Relaxed point defects in CdSiN2 (Pna21)

Each is one defect in a periodic cell, named by the atoms that it adds and removes. Nearby atoms may have rearranged, and its site needn't be the most stable one. Unless it was free, the lattice is the bulk crystal's, which may come from another functional.

One N vacancy (Cd16N31Si16, charge +3), relaxed in r2SCAN+rVV10:
63
Lattice="-5.3638 -6.7024 5.2388 5.3638 -6.7024 5.2388 -5.3638 6.7024 5.2388" pbc="T T T"
N -2.067 2.215 2.199
Cd -0.516 -1.006 2.648
N -0.197 -3.88 4.336
N -2.879 0.545 4.35
N -0.662 -1.122 4.847
N -3.347 -2.215 4.853
Cd -5.001 -5.917 5.042
Cd 0.409 -5.853 5.227
Cd -2.277 -4.178 5.2
Cd 3.059 -4.18 5.186
Si -5.017 -2.52 5.219
Si 0.34 -2.515 5.242
Cd -4.966 0.832 5.244
Si -2.356 -0.832 5.257
Cd -2.341 2.507 5.292
Si -5.012 4.18 5.253
N -2.575 -7.245 6.946
N -5.134 -2.848 6.943
N 0.184 -2.807 6.947
N 2.89 -7.225 6.975
N -2.493 -0.551 6.965
N -5.131 3.862 6.954
N 0.647 -5.578 7.474
N -1.997 -4.468 7.456
N -4.682 1.138 7.466
N -7.365 2.211 7.474
N -2.009 2.197 7.482
Cd -0.437 -0.837 7.829
Cd -3.08 -9.254 7.875
Cd 2.271 -9.259 7.859
Cd -0.29 -7.596 7.858
Si 2.318 -5.877 7.894
Si -0.303 -4.165 7.874
Cd -3.078 -2.505 7.879
Cd -5.747 -0.762 7.871
Si -3.016 0.825 7.877
Si -5.687 2.5 7.871
Si -2.58 -5.945 7.972
Si -5.999 -3.829 7.961
N -0.191 -10.609 9.582
N -2.87 -6.156 9.603
N -5.577 -3.881 9.577
N -0.195 -3.882 9.577
N -8.243 0.542 9.578
N -2.875 0.531 9.586
N -3.354 -8.907 10.096
N -0.669 -7.853 10.083
N -8.705 -2.217 10.085
N -3.347 -2.212 10.101
N -6.035 -1.143 10.108
N -0.661 -1.143 10.117
Si -2.334 -7.573 10.512
Cd -4.989 -5.874 10.46
Cd -2.255 -4.145 10.512
Si -5.012 -2.495 10.508
Si -7.714 -0.841 10.46
Si -2.347 -0.83 10.496
N -2.453 -7.237 12.206
N -5.163 -2.834 12.198
N -4.69 -5.577 12.7
Cd -3.192 -9.134 13.098
Si -3.007 -5.858 13.097
Si -5.704 -4.206 13.098

One N vacancy (Cd40N79Si40, charge +1), relaxed in r2SCAN+rVV10:
159
Lattice="0 13.4048 0 5.3638 6.7024 -10.4777 -10.7276 6.7024 -5.2388" pbc="T T T"
N -2.455 12.84 -13.996
N -5.157 17.275 -14.003
N -2.49 19.567 -13.994
N -5.173 24.031 -13.977
N -2.024 15.617 -13.497
N -4.692 21.268 -13.491
N -2.007 22.312 -13.489
Cd -3.088 10.85 -13.098
Cd -0.331 12.548 -13.098
Cd -5.699 12.704 -13.138
Si -2.88 14.194 -13.07
Si -0.325 15.925 -13.082
Si -5.81 16.01 -13.082
Cd -3.079 17.597 -13.1
Cd -5.765 19.313 -13.105
Cd -0.399 19.284 -13.101
Si -3.019 20.945 -13.087
Si -5.703 22.642 -13.084
Si -0.332 22.618 -13.086
N -0.207 9.521 -11.377
N -2.9 13.943 -11.382
N 2.483 13.94 -11.374
N -5.558 16.196 -11.399
N -0.203 16.224 -11.374
N -2.891 20.638 -11.377
N 2.473 20.643 -11.368
N -5.571 22.926 -11.372
N -3.355 11.19 -10.871
N 2.006 11.197 -10.863
N -6.028 12.282 -10.91
N -0.676 12.272 -10.871
N -3.35 17.888 -10.874
N 2.021 17.904 -10.857
N -6.033 18.953 -10.878
N -0.671 18.968 -10.865
Cd -2.286 9.214 -10.479
Cd 3.065 9.227 -10.517
Si -5.034 10.896 -10.476
Si 0.327 10.891 -10.466
Si -7.711 12.573 -10.475
Si -2.351 12.552 -10.463
Si 3.019 12.568 -10.467
Cd -4.982 14.23 -10.462
Cd 0.406 14.241 -10.474
Cd -7.677 15.926 -10.466
Cd -2.271 15.937 -10.464
Cd 3.079 15.928 -10.479
Si -5.021 17.59 -10.473
Si 0.342 17.599 -10.462
Si -7.709 19.269 -10.461
Si -2.346 19.271 -10.467
Si 3.025 19.282 -10.456
Cd -4.969 20.942 -10.484
Cd 0.389 20.939 -10.484
Cd -7.65 22.625 -10.473
N -5.179 10.598 -8.765
N 0.181 10.593 -8.757
N -7.837 12.874 -8.764
N -2.49 12.87 -8.764
N 2.89 12.876 -8.757
N -5.163 17.285 -8.771
N 0.207 17.295 -8.753
N -2.489 19.567 -8.758
N 2.906 6.182 -8.74
N -7.839 19.569 -8.747
N 3.302 8.934 -8.255
N -4.695 14.546 -8.255
N -4.697 7.845 -8.249
N 0.654 7.838 -8.246
N -7.383 8.909 -8.231
N -2.021 8.915 -8.245
N 0.671 14.545 -8.243
N -7.377 15.617 -8.248
N -2.01 15.616 -8.245
N 3.351 15.623 -8.244
Si -5.704 9.22 -7.851
Cd -8.439 10.889 -7.875
Cd -3.092 10.882 -7.861
Cd 2.226 10.931 -7.856
Cd -5.765 12.575 -7.854
Cd -0.413 12.585 -7.857
Si -5.701 15.921 -7.851
Cd -8.451 17.585 -7.86
Cd -3.082 17.584 -7.856
Cd 2.296 17.596 -7.861
Cd -5.755 19.277 -7.874
Cd -0.41 19.269 -7.854
Si -3.021 7.537 -7.847
Si 2.318 7.533 -7.838
Si -0.347 9.218 -7.842
Si -8.382 14.24 -7.848
Si -3.018 14.241 -7.847
Si 2.349 14.248 -7.842
Si -0.33 15.923 -7.842
Si -8.39 20.937 -7.834
N -8.276 7.234 -6.112
N -2.882 7.235 -6.137
N 2.473 7.248 -6.133
N -5.563 9.522 -6.138
N -0.205 9.522 -6.133
N -8.25 13.937 -6.138
N -2.884 13.942 -6.138
N 2.488 13.938 -6.133
N -5.564 16.22 -6.144
N -0.198 16.219 -6.131
N 2.016 4.492 -5.624
N -0.668 5.562 -5.616
N -8.714 11.189 -5.625
N -3.353 11.195 -5.625
N 2.01 11.191 -5.62
N -6.035 12.267 -5.623
N -0.671 12.27 -5.627
N -8.712 17.889 -5.617
N -3.349 17.89 -5.625
N -6.029 18.969 -5.633
Cd -4.959 7.537 -5.25
Cd -7.642 9.228 -5.277
Cd -10.331 14.245 -5.251
Si 0.338 4.185 -5.219
Si -2.347 5.864 -5.224
Cd 0.384 7.536 -5.237
Cd -2.286 9.224 -5.242
Si -10.388 10.882 -5.246
Si -5.029 10.893 -5.225
Si 0.327 10.895 -5.22
Si -7.712 12.569 -5.228
Si -2.347 12.571 -5.224
Cd -4.962 14.238 -5.242
Cd 0.401 14.235 -5.239
Cd -7.643 15.917 -5.248
Cd -2.276 15.921 -5.234
Si -10.394 17.609 -5.214
Si -5.025 17.588 -5.234
Si -7.703 19.258 -5.246
Cd -10.299 7.558 -5.033
N 0.204 3.88 -3.504
N -2.484 6.167 -3.513
N -5.171 10.592 -3.513
N 0.197 10.598 -3.51
N -2.477 12.868 -3.513
N -5.157 17.284 -3.523
N -4.698 7.843 -3.007
N 0.667 7.848 -3.001
N -2.014 8.919 -3.003
N -4.692 14.542 -3.006
N 0.672 14.538 -3.007
N -2.006 15.612 -2.992
Si -0.325 2.499 -2.594
Cd -3.067 4.175 -2.63
Cd -0.397 5.874 -2.629
Si -3.014 7.542 -2.606
Si -0.337 9.227 -2.6
Cd -3.076 10.89 -2.621
Cd -0.393 12.587 -2.598
Si -3.016 14.237 -2.603
N -0.183 2.777 -0.87
N -0.207 9.538 -0.889
N -0.666 5.553 -0.383
N -0.651 12.302 -0.366

One N vacancy (Cd40N79Si40, atomic moments summing to 0.5 μB), relaxed in r2SCAN+rVV10:
159
Lattice="0 13.4048 0 5.3638 6.7024 -10.4777 -10.7276 6.7024 -5.2388" pbc="T T T"
N -2.547 12.94 -13.987
N -5.132 17.263 -14.001
N -2.472 19.583 -13.996
N -5.186 23.986 -13.998
N -1.968 15.669 -13.501
N -4.699 21.236 -13.48
N -2.029 22.337 -13.477
Cd -5.721 12.677 -13.162
Cd -3.119 10.912 -13.113
Cd -0.425 12.595 -13.108
Si -2.988 14.34 -13.054
Si -5.652 15.906 -13.079
Si -0.295 15.943 -13.082
Cd -3.06 17.608 -13.096
Cd -5.762 19.267 -13.1
Cd -0.387 19.289 -13.098
Si -3.02 20.949 -13.082
Si -5.706 22.616 -13.088
Si -0.35 22.636 -13.079
N -0.212 9.524 -11.369
N 2.488 13.931 -11.371
N -2.895 13.963 -11.368
N -5.552 16.195 -11.371
N -0.199 16.22 -11.368
N -2.884 20.643 -11.371
N 2.469 20.639 -11.377
N -5.565 22.914 -11.376
N -3.358 11.202 -10.871
N 2.011 11.184 -10.86
N -6.04 12.26 -10.902
N -0.676 12.275 -10.87
N -3.35 17.897 -10.863
N 2.002 17.885 -10.87
N -6.036 18.951 -10.866
N -0.671 18.969 -10.864
Cd -2.293 9.228 -10.485
Cd 3.091 9.211 -10.483
Si -5.036 10.89 -10.479
Si 0.33 10.895 -10.464
Si -7.714 12.562 -10.474
Si -2.352 12.57 -10.466
Si 3.02 12.558 -10.461
Cd -4.985 14.21 -10.468
Cd 0.408 14.239 -10.479
Cd -7.658 15.918 -10.485
Cd -2.273 15.944 -10.461
Cd 3.085 15.925 -10.483
Si -5.022 17.586 -10.46
Si 0.333 17.593 -10.459
Si -7.712 19.264 -10.459
Si -2.344 19.274 -10.461
Si 3 19.26 -10.471
Cd -4.968 20.932 -10.481
Cd 0.396 20.944 -10.478
Cd -7.647 22.622 -10.48
N 2.848 6.148 -8.76
N -5.171 10.592 -8.764
N 0.2 10.6 -8.751
N -7.835 12.87 -8.762
N -2.488 12.875 -8.758
N -5.163 17.296 -8.751
N 0.197 17.291 -8.75
N -2.478 19.572 -8.75
N 2.884 12.857 -8.749
N -7.848 19.57 -8.745
N -7.378 15.62 -8.25
N -4.695 7.843 -8.244
N 0.679 7.861 -8.248
N -7.38 8.91 -8.238
N -2.012 8.917 -8.248
N 3.392 8.89 -8.24
N 0.668 14.542 -8.241
N -4.7 14.55 -8.244
N -2.015 15.62 -8.24
N 3.345 15.605 -8.245
Cd -8.441 10.887 -7.872
Cd -3.087 10.884 -7.87
Cd 2.289 10.867 -7.862
Cd -5.762 12.572 -7.859
Cd -0.403 12.578 -7.859
Si -8.378 14.24 -7.851
Cd -8.451 17.587 -7.85
Cd -3.08 17.592 -7.852
Cd 2.294 17.579 -7.861
Cd -5.769 19.282 -7.853
Cd -0.386 19.284 -7.863
Si -3.016 7.541 -7.844
Si 2.35 7.525 -7.847
Si -5.702 9.219 -7.847
Si -0.335 9.226 -7.845
Si -3.022 14.246 -7.845
Si 2.345 14.232 -7.842
Si -5.705 15.927 -7.842
Si -0.336 15.921 -7.84
Si -8.398 20.945 -7.841
N -2.884 7.241 -6.132
N 2.471 7.232 -6.136
N -8.298 7.256 -6.124
N -5.563 9.528 -6.135
N -0.206 9.521 -6.134
N -8.242 13.943 -6.14
N -2.886 13.948 -6.136
N 2.483 13.932 -6.131
N -5.581 16.235 -6.132
N -0.209 16.218 -6.129
N 2.007 4.484 -5.623
N -0.676 5.558 -5.625
N -8.707 11.197 -5.631
N -3.345 11.199 -5.637
N 2.012 11.187 -5.625
N -6.027 12.272 -5.624
N -0.669 12.269 -5.625
N -8.729 17.906 -5.61
N -3.37 17.903 -5.62
N -6.061 18.992 -5.602
Cd -7.649 9.227 -5.262
Si 0.33 4.184 -5.22
Si -2.352 5.867 -5.223
Cd -4.962 7.546 -5.242
Cd 0.391 7.532 -5.248
Cd -2.284 9.228 -5.241
Si -10.379 10.875 -5.237
Si -5.018 10.899 -5.226
Si 0.333 10.891 -5.223
Si -7.705 12.575 -5.229
Si -2.346 12.575 -5.229
Cd -10.326 14.227 -5.24
Cd -4.968 14.248 -5.242
Cd 0.397 14.237 -5.246
Cd -7.663 15.931 -5.239
Cd -2.29 15.932 -5.234
Si -10.411 17.584 -5.225
Si -5.05 17.608 -5.219
Si -7.747 19.297 -5.222
Cd -10.361 7.505 -5.066
N 0.201 3.884 -3.507
N -2.48 6.162 -3.512
N -5.127 10.609 -3.513
N 0.202 10.59 -3.514
N -2.486 12.882 -3.523
N -5.184 17.312 -3.507
N -4.684 7.848 -3.004
N 0.673 7.836 -3.015
N -2.006 8.908 -3.009
N 0.664 14.544 -3.021
N -4.701 14.565 -3.009
N -2.014 15.625 -2.993
Si -0.331 2.506 -2.596
Cd -3.092 4.183 -2.621
Cd -0.396 5.871 -2.62
Si -3.009 7.535 -2.604
Si -0.33 9.212 -2.609
Cd -3.046 10.893 -2.62
Cd -0.398 12.586 -2.615
Si -3.024 14.248 -2.607
N -0.176 2.781 -0.879
N -0.191 9.5 -0.899
N -0.665 5.545 -0.377
N -0.701 12.233 -0.416

One N vacancy (Cd40N79Si40, charge +2, atomic moments summing to 0.5 μB), relaxed in r2SCAN+rVV10:
159
Lattice="0 13.4048 0 5.3638 6.7024 -10.4777 -10.7276 6.7024 -5.2388" pbc="T T T"
N -2.497 12.842 -14.002
N -5.144 17.27 -14.007
N -2.491 19.563 -13.995
N -5.158 24.007 -13.99
N -2.001 15.628 -13.5
N -4.691 21.263 -13.498
N -2.008 22.306 -13.495
Cd -3.079 10.839 -13.093
Cd -0.301 12.534 -13.103
Cd -5.762 12.588 -13.121
Si -0.299 15.942 -13.083
Cd -3.074 17.601 -13.091
Cd -5.767 19.332 -13.101
Cd -0.397 19.284 -13.105
Si -3.019 20.94 -13.089
Si -5.704 22.63 -13.088
Si -0.336 22.614 -13.086
Si -2.737 14.18 -13.027
Si -5.906 16.139 -13.035
N -0.209 9.519 -11.379
N 2.48 13.945 -11.377
N -2.887 13.95 -11.365
N -5.581 16.219 -11.38
N -0.201 16.224 -11.374
N -2.894 20.638 -11.38
N 2.478 20.646 -11.373
N -5.57 22.927 -11.38
N -3.355 11.193 -10.872
N 1.999 11.203 -10.869
N -6.027 12.281 -10.901
N -0.678 12.277 -10.881
N -3.352 17.887 -10.874
N 2.017 17.902 -10.857
N -6.037 18.957 -10.88
N -0.675 18.967 -10.868
Cd -2.286 9.211 -10.479
Cd 3.045 9.235 -10.525
Si -5.031 10.891 -10.474
Si 0.322 10.892 -10.473
Si -2.347 12.543 -10.45
Si -7.715 12.578 -10.473
Si 3.012 12.572 -10.47
Cd -4.993 14.236 -10.481
Cd 0.407 14.242 -10.474
Cd 3.08 15.927 -10.484
Si -5.019 17.609 -10.453
Si 0.338 17.601 -10.462
Si -7.712 19.274 -10.464
Si -2.349 19.273 -10.467
Si 3.014 19.279 -10.464
Cd -4.968 20.946 -10.479
Cd 0.386 20.938 -10.488
Cd -7.65 22.628 -10.48
Cd -7.704 15.924 -10.447
Cd -2.264 15.951 -10.448
N -5.177 10.599 -8.767
N 0.167 10.594 -8.765
N -7.837 12.873 -8.764
N -2.495 12.87 -8.758
N 2.892 12.877 -8.757
N -5.168 17.291 -8.759
N 0.199 17.293 -8.754
N -7.84 19.568 -8.751
N -2.495 19.566 -8.759
N 2.904 6.188 -8.747
N 3.285 8.935 -8.269
N -4.698 14.55 -8.268
N -4.702 7.845 -8.249
N 0.647 7.838 -8.25
N -7.382 8.913 -8.239
N -2.028 8.911 -8.248
N 0.669 14.544 -8.245
N -7.381 15.616 -8.241
N -2.012 15.615 -8.241
N 3.349 15.625 -8.249
Si -5.703 9.223 -7.852
Cd -8.439 10.891 -7.875
Cd -3.093 10.878 -7.86
Cd 2.188 10.955 -7.857
Cd -5.762 12.578 -7.855
Cd -0.424 12.59 -7.857
Cd -8.449 17.587 -7.861
Cd -3.083 17.587 -7.851
Cd 2.274 17.588 -7.864
Cd -5.757 19.281 -7.864
Cd -0.419 19.269 -7.857
Si -3.026 7.534 -7.848
Si 2.307 7.532 -7.837
Si -0.357 9.217 -7.848
Si -8.385 14.237 -7.847
Si -3.024 14.244 -7.846
Si 2.346 14.251 -7.846
Si -5.704 15.919 -7.848
Si -0.333 15.921 -7.839
Si -8.382 20.941 -7.847
N -8.26 7.238 -6.123
N -2.884 7.236 -6.138
N 2.474 7.253 -6.136
N -5.564 9.523 -6.14
N -0.204 9.52 -6.14
N -8.252 13.933 -6.14
N -2.889 13.939 -6.139
N 2.485 13.941 -6.138
N -5.562 16.22 -6.142
N -0.196 16.22 -6.13
N 2.016 4.497 -5.627
N -0.668 5.559 -5.62
N -8.717 11.187 -5.623
N -3.348 11.195 -5.629
N 2.01 11.193 -5.626
N -6.035 12.268 -5.626
N -0.668 12.27 -5.627
N -8.711 17.89 -5.621
N -3.347 17.893 -5.624
N -6.027 18.969 -5.618
Cd -4.958 7.542 -5.255
Cd -7.642 9.231 -5.281
Si -10.391 10.89 -5.254
Cd -10.331 14.242 -5.257
Cd -7.641 15.913 -5.252
Si -7.703 19.257 -5.257
Si 0.338 4.186 -5.22
Si -2.346 5.866 -5.228
Cd -10.34 7.523 -5.237
Cd 0.375 7.534 -5.241
Cd -2.288 9.223 -5.247
Si -5.024 10.897 -5.235
Si 0.326 10.891 -5.226
Si -7.711 12.567 -5.229
Si -2.346 12.57 -5.228
Cd -4.965 14.237 -5.243
Cd 0.401 14.237 -5.24
Cd -2.28 15.918 -5.245
Si -10.385 17.588 -5.225
Si -5.021 17.586 -5.232
N 0.204 3.883 -3.506
N -2.487 6.165 -3.516
N -5.157 10.601 -3.522
N 0.201 10.592 -3.516
N -2.48 12.868 -3.516
N -5.16 17.28 -3.522
N -4.7 7.841 -3.01
N 0.666 7.844 -3.006
N -2.018 8.916 -3.01
N -4.693 14.543 -3.008
N 0.668 14.536 -2.994
N -2.009 15.611 -3.002
Si -0.333 2.506 -2.607
Cd -3.061 4.171 -2.637
Cd -0.399 5.876 -2.632
Si -3.013 7.54 -2.609
Si -0.341 9.22 -2.611
Cd -3.069 10.89 -2.623
Cd -0.401 12.57 -2.629
Si -3.019 14.237 -2.609
N -0.201 2.792 -0.879
N -0.206 9.528 -0.9
N -0.673 5.555 -0.382
N -0.659 12.277 -0.368
